Relaxed structures from a DFT study of interstitial O near the interface of SiO2 on Si(110)

They can include metastable forms and reference structures, such as a clean host or a free molecule. Learned potentials proposed many of the starting structures, and made any amorphous part.

A periodic cell (H6O74Si152, charge +1, net moment 1 μB), relaxed in HSE06:
232
Lattice="10.8886 0 0 0 11.5491 0 -0.1241 0.8352 31.0585" pbc="T T T"
Si 1.558 4.095 0.513
Si 1.547 0.31 0.602
Si 7.965 2.157 0.598
Si 7.994 6.077 0.632
Si 2.904 6.044 0.665
Si 1.473 7.898 0.668
Si 2.767 9.86 0.698
Si 6.656 0.216 0.828
Si 2.946 2.2 0.757
Si 8.096 9.928 0.797
Si 6.711 4.131 0.85
Si 6.722 8.034 0.85
Si 9.552 2.198 2.369
Si 0.073 4.114 2.407
Si 9.559 6.038 2.436
Si 0.06 0.29 2.472
Si 0.034 7.953 2.546
Si 9.583 9.909 2.602
Si 4.111 6.044 2.683
Si 4.033 9.876 2.682
Si 5.379 0.241 2.76
Si 4.091 2.207 2.78
Si 5.439 4.115 2.78
Si 5.427 7.986 2.77
Si 8.22 2.187 4.346
Si 1.335 4.133 4.439
Si 8.236 6.032 4.437
Si 1.342 0.274 4.476
Si 2.703 6.041 4.539
Si 1.334 7.963 4.524
Si 8.228 9.895 4.535
Si 6.856 0.269 4.562
Si 2.679 2.199 4.606
Si 6.878 4.121 4.59
Si 6.881 7.969 4.582
Si 2.684 9.883 4.567
Si 9.559 2.197 6.263
Si 0.015 0.258 6.412
Si 0.01 4.126 6.378
Si 9.53 6.05 6.413
Si 4.113 6.052 6.436
Si 4.109 9.887 6.449
Si 5.473 0.266 6.476
Si 4.105 2.202 6.476
Si 5.483 4.114 6.488
Si 0.004 7.959 6.462
Si 5.486 7.961 6.469
Si 9.539 9.897 6.476
Si 8.206 2.189 8.148
Si 1.421 0.25 8.315
Si 1.415 4.148 8.289
Si 8.162 6.04 8.341
Si 6.822 0.289 8.402
Si 2.75 2.193 8.383
Si 6.827 4.108 8.414
Si 2.763 6.06 8.355
Si 1.362 7.971 8.392
Si 6.795 7.972 8.419
Si 2.764 9.867 8.377
Si 8.162 9.889 8.386
Si 9.717 2.193 9.925
Si 0.066 4.158 10.199
Si 0.071 11.775 10.225
Si 5.45 0.28 10.339
Si 4.067 2.2 10.331
Si 5.449 4.103 10.344
Si 4.077 6.04 10.314
Si 9.505 6.036 10.274
Si -0.024 7.966 10.318
Si 5.434 7.967 10.347
Si 4.078 9.907 10.338
Si 9.512 9.914 10.308
O 8.556 2.196 11.046
Si 2.679 2.189 12.231
Si 1.322 4.124 12.197
Si 2.69 6.045 12.227
Si 8.131 6.034 12.208
Si 8.145 9.908 12.243
Si 1.323 11.819 12.226
Si 1.325 7.976 12.256
Si 6.786 7.985 12.278
Si 2.694 9.894 12.266
Si 6.669 4.184 12.359
Si 6.669 11.756 12.355
Si 7.878 2.193 12.515
Si -0.052 4.12 14.119
Si 9.479 6.062 14.122
Si 4.02 2.183 14.155
Si 9.494 2.191 14.186
Si 5.303 4.15 14.236
Si 4.011 6.105 14.175
Si -0.037 7.971 14.195
Si 5.399 7.991 14.214
Si 9.477 9.888 14.177
Si -0.048 11.809 14.159
Si 5.313 11.776 14.237
Si 3.965 9.866 14.263
Si 1.417 4.113 15.963
Si 8.045 6.048 15.98
Si 2.716 2.162 16.083
Si 8.166 2.195 16.094
Si 6.747 4.1 16.083
Si 2.656 6.083 16.066
Si 8.052 9.9 16.054
Si 1.285 11.839 16.108
Si 6.747 11.844 16.093
Si 1.229 7.964 16.197
Si 6.68 7.986 16.199
Si 2.609 9.874 16.204
Si 9.454 5.932 17.815
Si 0.136 4.194 17.873
Si 4.079 2.176 18.014
Si 9.6 2.326 17.974
Si 5.418 4.101 18.032
Si 4 5.984 17.988
Si 10.614 7.956 18.036
Si 9.375 9.966 17.968
Si 5.415 11.79 18.027
Si 10.808 11.814 18.049
Si 5.26 7.935 18.17
Si 3.955 9.963 18.17
O 8.514 5.5 19.099
H 3.176 2.184 19.201
O 8.572 2.755 19.186
O 0.982 4.346 19.29
O 3.068 5.949 19.335
O 8.475 10.112 19.338
O 6.327 4.097 19.409
O 0.845 11.598 19.387
O 6.365 11.711 19.363
O 6.07 7.679 19.594
O 3.1 10.269 19.551
Si 7.911 4.134 19.727
Si 1.879 5.329 20.224
Si 0.247 7.919 20.318
Si 7.39 10.856 20.27
Si 1.741 10.657 20.359
O 1.004 6.56 20.793
O 1.026 9.268 20.754
H 9.816 7.944 20.969
Si 6.097 8.182 21.127
O 6.64 9.702 21.11
O 8.259 4.164 21.272
O 8.067 11.893 21.301
O 2.48 4.507 21.461
O 1.933 11.466 21.728
O 4.617 8.211 21.792
O 6.98 7.208 22.09
O 3.082 2.099 22.359
O 4.939 3.974 22.358
Si 3.346 3.683 22.522
Si 8.715 4.612 22.732
Si 7.695 0.838 22.796
O 6.614 2.026 22.79
O 9.183 6.168 22.806
Si 2.072 0.979 22.935
O 9.949 3.715 23.225
Si 8.098 7.279 23.279
O 0.7 1.694 23.407
Si 6.077 3.422 23.383
Si 4.444 8.34 23.397
O 8.411 8.871 23.436
O 9.032 1.27 23.56
O 7.355 4.391 23.601
O 7.008 11.171 23.571
O 3.207 9.286 23.765
Si 10.207 2.292 23.952
O 4.121 6.869 24.007
O 5.822 8.924 24.028
O 2.932 4.046 24.053
Si 7.227 9.717 24.189
O 2.675 11.778 24.239
H 0.382 9.201 24.628
O 0.793 10.064 24.632
O 5.341 3.273 24.825
O 7.843 6.861 24.844
Si 2.389 10.269 24.756
Si 3.897 3.799 25.339
Si 3.617 6.699 25.538
O 10.137 2.543 25.558
O 2.016 6.96 25.637
O 7.604 9.927 25.744
O 10.308 7.163 25.922
O 9.092 4.892 26.117
O 4.005 5.231 26.092
Si 8.829 6.485 26.072
H 6.704 0.717 26.285
O 3.27 2.681 26.304
O 2.885 10.028 26.285
O 4.376 7.843 26.375
Si 9.484 3.448 26.725
Si 0.825 7.031 26.719
Si 6.791 10.892 26.774
O 5.327 10.281 26.964
Si 4.091 9.281 27.059
O 8.147 2.81 27.391
O 8.159 7.036 27.431
O 1.399 1.286 27.585
Si 2.668 2.268 27.727
O 0.906 5.75 27.671
O 1.036 8.29 27.695
O 10.495 3.587 27.985
O 7.511 10.86 28.221
O 9.896 12.011 28.355
O 2.191 3.611 28.502
O 9.713 9.412 28.519
O 3.761 1.48 28.627
Si 0.817 4.453 28.596
O 3.887 8.906 28.626
O 7.377 4.953 28.712
O 5.951 2.829 28.845
Si 7.465 3.358 28.751
Si 7.434 6.548 28.777
Si 0.57 12.103 28.753
O 5.934 7.147 28.864
Si 0.386 9.167 28.861
O 1.139 10.598 28.939
Si 8.957 10.795 28.879
Si 4.784 7.998 29.621
Si 4.83 2.052 29.687
O 8.318 2.916 30.07
O 0.589 4.856 30.148
O 8.314 6.969 30.087
O 0.705 1.31 30.182
O 0.508 8.497 30.326
O 3.789 6.999 30.422
O 8.862 10.885 30.485
O 5.55 0.894 30.555
H 3.589 10.695 30.621
O 4.044 3.034 30.705
O 5.537 8.984 30.654
H 5.616 5.026 30.788

A periodic cell (H12O147Si304), relaxed in HSE06:
463
Lattice="10.8886 11.5491 0 -10.8886 11.5491 0 -0.1241 0.8352 31.0585" pbc="T T T"
Si 1.537 4.095 0.544
Si 1.543 15.648 0.53
Si -2.914 6.087 0.65
Si -9.369 11.862 0.638
Si 1.529 11.862 0.622
Si -2.945 13.714 0.619
Si 7.944 13.714 0.645
Si -2.918 17.63 0.648
Si 2.878 6.048 0.688
Si 1.454 7.901 0.686
Si -8.148 9.867 0.73
Si 2.748 9.865 0.719
Si 2.885 17.599 0.681
Si 1.454 19.448 0.688
Si -2.814 9.935 0.812
Si 8.072 9.929 0.818
Si -4.25 11.77 0.848
Si 6.64 11.767 0.846
Si -7.967 13.749 0.786
Si 2.926 13.752 0.776
Si -4.186 8.04 0.867
Si 6.699 8.033 0.868
Si -4.202 15.683 0.867
Si 6.692 15.688 0.865
Si -1.366 2.202 2.446
Si 0.044 4.119 2.442
Si -1.357 13.751 2.388
Si 0.049 15.671 2.42
Si 0.027 0.298 2.509
Si -1.352 6.043 2.456
Si 0.034 11.846 2.485
Si -1.352 17.589 2.45
Si 0.011 7.96 2.56
Si -1.327 9.912 2.616
Si 0.009 19.508 2.56
Si -1.331 21.457 2.623
Si 4.082 6.039 2.706
Si -6.881 9.883 2.712
Si 4.019 9.878 2.7
Si 4.095 17.594 2.696
Si -5.488 7.998 2.783
Si 5.399 7.986 2.784
Si -5.533 11.799 2.778
Si 5.362 11.798 2.775
Si -6.821 13.757 2.805
Si 4.077 13.758 2.792
Si -5.477 15.671 2.797
Si 5.42 15.673 2.794
Si -2.693 13.746 4.367
Si 1.318 15.685 4.45
Si 1.3 4.126 4.481
Si -2.681 6.046 4.46
Si 1.315 7.962 4.536
Si -2.686 9.907 4.55
Si -9.581 11.831 4.518
Si 1.325 11.823 4.486
Si 8.203 13.746 4.455
Si -2.68 17.585 4.454
Si 2.679 17.602 4.548
Si 1.314 19.515 4.536
Si 2.668 6.041 4.564
Si -4.034 7.978 4.597
Si 6.853 7.962 4.598
Si -8.239 9.899 4.594
Si 2.66 9.888 4.577
Si 8.2 9.896 4.556
Si -4.054 11.822 4.58
Si 6.842 11.818 4.577
Si -8.24 13.755 4.629
Si 2.654 13.756 4.611
Si -4.036 15.669 4.604
Si 6.86 15.674 4.602
Si -1.342 13.744 6.273
Si -1.377 2.195 6.422
Si -0.028 4.125 6.429
Si -1.378 6.051 6.43
Si -0.005 11.815 6.419
Si -0.01 15.683 6.388
Si -1.374 17.597 6.421
Si 4.096 17.608 6.437
Si -0.023 0.273 6.46
Si 4.072 6.037 6.464
Si -5.437 7.984 6.484
Si -0.019 7.968 6.473
Si 5.451 7.955 6.484
Si -6.817 9.903 6.478
Si -1.364 9.898 6.483
Si 4.094 9.882 6.452
Si -5.445 11.829 6.492
Si 5.446 11.82 6.471
Si -6.816 13.752 6.501
Si 4.088 13.752 6.475
Si -5.438 15.667 6.504
Si 5.454 15.677 6.483
Si -0.019 19.516 6.473
Si -1.369 21.443 6.492
Si -2.697 13.746 8.159
Si 1.413 11.798 8.313
Si 1.407 15.697 8.287
Si -2.745 17.593 8.349
Si 1.346 4.122 8.356
Si 2.714 6.043 8.39
Si -2.748 6.054 8.356
Si -4.107 7.978 8.42
Si 1.355 7.971 8.391
Si 6.781 7.966 8.42
Si -8.173 9.898 8.41
Si -2.745 9.901 8.391
Si 2.749 9.872 8.375
Si 8.14 9.891 8.397
Si -9.536 11.822 8.38
Si -4.078 11.84 8.408
Si 6.784 11.82 8.4
Si -8.178 13.749 8.412
Si 2.734 13.749 8.381
Si 8.143 13.746 8.35
Si -4.074 15.653 8.415
Si 6.788 15.674 8.408
Si 2.748 17.619 8.354
Si 1.354 19.518 8.39
Si -1.174 13.744 9.923
Si 0.064 11.783 10.224
Si 0.06 15.711 10.198
Si -1.382 2.195 10.271
Si -0.028 4.128 10.274
Si 4.074 6.035 10.314
Si -1.383 6.059 10.274
Si -5.465 7.979 10.348
Si -0.023 7.986 10.315
Si 5.423 7.967 10.347
Si -6.817 9.908 10.341
Si -1.38 9.917 10.302
Si 4.063 9.892 10.335
Si -10.911 11.816 10.298
Si -5.452 11.837 10.343
Si 5.421 11.817 10.317
Si -6.832 13.746 10.339
Si 4.065 13.746 10.317
Si -5.451 15.653 10.348
Si 5.422 15.674 10.322
Si -1.386 17.578 10.269
Si 4.065 17.6 10.308
Si -0.023 19.507 10.314
Si -1.377 21.437 10.307
O -2.325 13.749 11.056
Si 1.324 4.132 12.205
Si -2.747 6.058 12.197
Si 2.692 6.052 12.224
Si -2.74 9.914 12.24
Si 8.153 9.889 12.23
Si -9.565 11.808 12.234
Si 1.328 11.82 12.218
Si 6.787 11.807 12.227
Si -8.221 13.743 12.237
Si 2.683 13.744 12.219
Si 8.138 13.742 12.19
Si 1.328 15.67 12.187
Si 6.787 15.675 12.233
Si -2.754 17.58 12.207
Si 2.692 17.595 12.221
Si 1.331 19.518 12.25
Si -4.102 7.991 12.272
Si 1.331 7.979 12.251
Si 6.787 7.971 12.271
Si -8.195 9.894 12.266
Si 2.694 9.901 12.263
Si -4.216 11.752 12.349
Si -4.217 15.729 12.354
Si -3.01 13.741 12.518
Si -1.373 2.19 14.089
Si -0.038 4.125 14.122
Si -1.396 6.061 14.114
Si 5.414 11.82 14.139
Si -6.864 13.729 14.149
Si 4.066 13.73 14.113
Si -0.044 15.669 14.112
Si 5.405 15.66 14.141
Si -1.4 17.605 14.117
Si 4.075 17.613 14.126
Si 4.018 6.105 14.168
Si -5.482 7.991 14.206
Si -0.028 7.976 14.188
Si 5.408 7.991 14.205
Si -1.401 9.887 14.169
Si 4.033 9.902 14.214
Si -5.571 11.778 14.231
Si -0.039 11.812 14.151
Si -1.386 13.737 14.184
Si -5.584 15.7 14.23
Si -0.03 19.518 14.186
Si -1.399 21.433 14.165
Si -0.035 23.359 14.158
Si -6.914 9.862 14.256
Si 1.446 15.652 15.941
Si 1.434 4.112 15.96
Si -2.826 6.051 15.976
Si -2.829 9.901 16.047
Si 8.066 9.899 16.044
Si 6.78 11.851 16.046
Si 2.759 13.712 16.047
Si 8.204 13.747 16.017
Si 6.78 15.639 16.042
Si -2.833 17.598 15.978
Si 2.703 17.611 16.023
Si 2.67 6.085 16.06
Si -9.592 11.838 16.106
Si -4.134 11.84 16.084
Si 1.318 11.844 16.086
Si -8.16 13.712 16.081
Si -2.717 13.744 16.09
Si -4.131 15.647 16.07
Si -4.198 7.982 16.19
Si 1.265 7.98 16.172
Si 6.691 7.983 16.189
Si -8.271 9.873 16.195
Si 2.659 9.895 16.165
Si 1.264 19.494 16.167
Si -1.408 5.938 17.803
Si 0.156 15.739 17.845
Si -1.413 17.476 17.8
Si -1.267 2.33 17.922
Si 0.155 4.197 17.862
Si 4.015 5.98 17.979
Si -0.246 7.969 18.014
Si -1.495 9.971 17.952
Si -5.464 11.786 18.018
Si -0.056 11.818 18.023
Si 5.449 11.792 17.986
Si -6.792 13.726 18.009
Si 4.112 13.724 17.986
Si -1.271 13.874 17.957
Si 5.447 15.649 17.992
Si -5.451 15.65 18.018
Si 4.023 17.522 17.958
Si -0.245 19.499 18.009
Si -1.494 21.508 17.953
Si -0.072 23.366 18.037
Si 3.98 9.974 18.149
Si -5.624 7.933 18.158
Si 5.269 7.935 18.159
Si -6.93 9.963 18.163
O -2.332 5.51 19.106
O 8.573 14.307 19.122
O -2.33 17.044 19.106
H -7.689 13.738 19.202
H 3.21 13.732 19.175
O -2.274 14.302 19.194
O 0.99 4.341 19.292
O 3.09 5.932 19.335
O -2.383 10.125 19.335
O 8.512 10.093 19.343
O 6.409 11.702 19.32
O 0.987 15.888 19.276
O 3.094 17.463 19.311
O -10.047 11.607 19.39
O 0.855 11.603 19.376
O -4.515 11.7 19.36
O -4.53 15.644 19.391
O 6.352 15.667 19.377
O -7.786 10.276 19.548
O 3.126 10.297 19.533
O -4.821 7.673 19.591
O 6.071 7.673 19.592
Si -2.953 4.134 19.695
Si -2.949 15.679 19.719
Si 1.889 5.327 20.216
Si 7.412 10.847 20.247
Si 1.893 16.869 20.198
Si 0.271 7.926 20.293
Si 1.761 10.665 20.339
Si -3.482 10.852 20.26
Si 0.264 19.462 20.29
Si -9.149 10.659 20.351
O 1.063 9.267 20.734
O 1.027 20.817 20.744
O 1.021 6.566 20.779
O 1.037 18.113 20.769
H -1.043 7.959 20.959
H -1.053 19.469 20.95
Si -4.787 8.178 21.12
Si 6.101 8.183 21.12
O -4.223 9.691 21.103
O 6.646 9.704 21.094
O -2.606 4.128 21.246
O -2.821 11.892 21.302
O 8.068 11.888 21.293
O -2.637 15.709 21.274
O 2.475 16.049 21.449
O 2.477 4.511 21.467
O -8.965 11.46 21.73
O 1.932 11.466 21.72
O -6.264 8.221 21.792
O 4.625 8.214 21.795
O -3.915 7.199 22.09
O -3.907 18.761 22.09
O 4.929 15.514 22.344
O -7.825 13.647 22.362
O 3.071 13.645 22.363
O -5.957 15.512 22.363
Si -7.553 15.229 22.525
Si 3.336 15.229 22.513
Si -2.176 4.597 22.708
Si -2.182 16.154 22.733
O -1.712 6.154 22.787
Si -3.199 12.377 22.797
Si 7.686 12.378 22.786
O -4.285 13.561 22.802
O 6.598 13.561 22.784
O -1.712 17.709 22.814
Si -8.832 12.523 22.936
Si 2.06 12.522 22.932
O -0.948 3.709 23.233
O -0.949 15.257 23.231
Si -2.793 7.263 23.276
Si -2.794 18.824 23.284
O 0.684 1.683 23.419
Si -6.442 8.34 23.397
Si 4.446 8.336 23.399
O -2.475 8.855 23.439
O 0.689 13.234 23.415
Si -4.82 14.96 23.389
Si 6.067 14.962 23.367
O -2.476 20.416 23.444
O -3.542 4.384 23.57
O -3.881 11.154 23.567
O 7.001 11.161 23.562
O -1.867 12.812 23.57
O 9.015 12.816 23.562
O -3.542 15.93 23.605
O -7.672 9.293 23.767
O 3.212 9.286 23.766
Si -0.698 2.285 23.962
O 4.11 6.868 24.009
O -5.062 8.909 24.036
O 5.823 8.915 24.037
Si -0.693 13.835 23.962
O 2.926 15.599 24.044
O 4.105 18.42 24.003
O 2.924 4.042 24.058
Si -3.658 9.703 24.19
Si 7.225 9.713 24.193
O -8.223 11.778 24.241
O 2.664 11.772 24.236
H 0.383 9.187 24.64
O 0.791 10.051 24.625
H 0.387 20.739 24.636
O 0.794 21.604 24.625
O -3.045 6.842 24.84
Si -8.5 10.268 24.758
Si 2.386 10.263 24.756
O -5.558 14.816 24.831
O 5.334 14.826 24.813
O -3.054 18.406 24.848
Si -7.003 15.342 25.346
Si 3.888 15.348 25.331
Si 3.605 6.696 25.541
Si 3.602 18.249 25.535
O -0.776 2.535 25.568
O 2.004 6.955 25.648
O -0.77 14.091 25.566
O 2.001 18.512 25.642
O -3.279 9.921 25.744
O 7.602 9.933 25.746
O -0.592 7.15 25.933
O -0.596 18.714 25.934
O -1.814 4.881 26.132
O 3.996 5.228 26.093
Si -2.072 6.474 26.083
O -1.808 16.441 26.129
O 3.993 16.78 26.085
Si -2.074 18.034 26.085
O -8.006 10.029 26.287
O 2.881 10.025 26.285
H -4.189 12.258 26.27
H 6.689 12.264 26.288
O -7.635 14.228 26.311
O 3.261 14.23 26.295
O -6.523 7.841 26.372
O 4.366 7.839 26.377
Si -1.417 3.44 26.746
Si 0.813 7.03 26.733
Si -1.42 14.996 26.74
Si 0.811 18.584 26.73
Si -4.096 10.887 26.77
Si 6.785 10.89 26.78
O -5.56 10.272 26.954
O 5.323 10.271 26.964
Si -6.8 9.278 27.062
Si 4.083 9.275 27.066
O -2.749 7.034 27.434
O -2.755 14.36 27.408
O 8.144 14.353 27.43
O -2.752 18.587 27.438
O -9.504 12.843 27.605
O 1.397 12.839 27.591
O 0.897 5.756 27.692
O 1.02 8.297 27.697
Si -8.232 13.821 27.741
Si 2.666 13.823 27.727
O 0.891 17.301 27.676
O 1.025 19.844 27.702
O -0.393 3.587 27.992
O -0.4 15.135 27.991
O -3.381 10.869 28.217
O 7.504 10.862 28.225
O -0.998 12.017 28.366
O 9.884 12.013 28.377
O 2.187 3.62 28.508
O -1.185 9.421 28.525
O 2.187 15.17 28.491
O -1.184 20.965 28.525
Si 0.81 4.455 28.617
O -7.005 8.906 28.626
O 3.874 8.902 28.629
O -7.135 13.033 28.633
O 3.768 13.043 28.619
Si 0.809 16.003 28.605
O -3.5 4.956 28.727
O -3.525 16.504 28.71
Si -3.464 6.553 28.793
Si -10.33 12.107 28.777
Si 0.566 12.109 28.763
Si -3.44 14.91 28.77
Si 7.468 14.91 28.793
Si -3.474 18.099 28.79
O -4.971 7.141 28.871
Si 0.376 9.173 28.871
O 1.133 10.602 28.936
Si -1.941 10.804 28.891
Si 8.945 10.795 28.897
O -4.957 14.388 28.861
O 5.95 14.394 28.876
O -4.978 18.693 28.872
Si 0.376 20.72 28.874
O 1.131 22.151 28.943
Si -6.116 7.998 29.634
Si 4.765 7.997 29.639
Si -6.076 13.606 29.707
Si 4.819 13.611 29.703
O -2.59 6.985 30.099
O -2.588 14.472 30.086
O 8.317 14.475 30.114
O -2.596 18.519 30.098
O 0.576 4.852 30.166
O -10.198 12.861 30.205
O 0.703 12.865 30.189
O 0.584 16.405 30.153
O 0.499 8.505 30.332
O 0.498 20.051 30.335
O 3.765 7.004 30.438
O 3.768 18.556 30.429
O -2.049 10.892 30.493
O 8.839 10.874 30.5
H -7.329 10.705 30.649
H 3.562 10.697 30.634
O -5.351 12.448 30.566
O 5.535 12.449 30.566
O -5.361 8.988 30.657
O 5.523 8.988 30.66
O -6.877 14.579 30.719
O 4.013 14.585 30.708
H -5.29 16.579 30.799
H 5.605 16.577 30.796
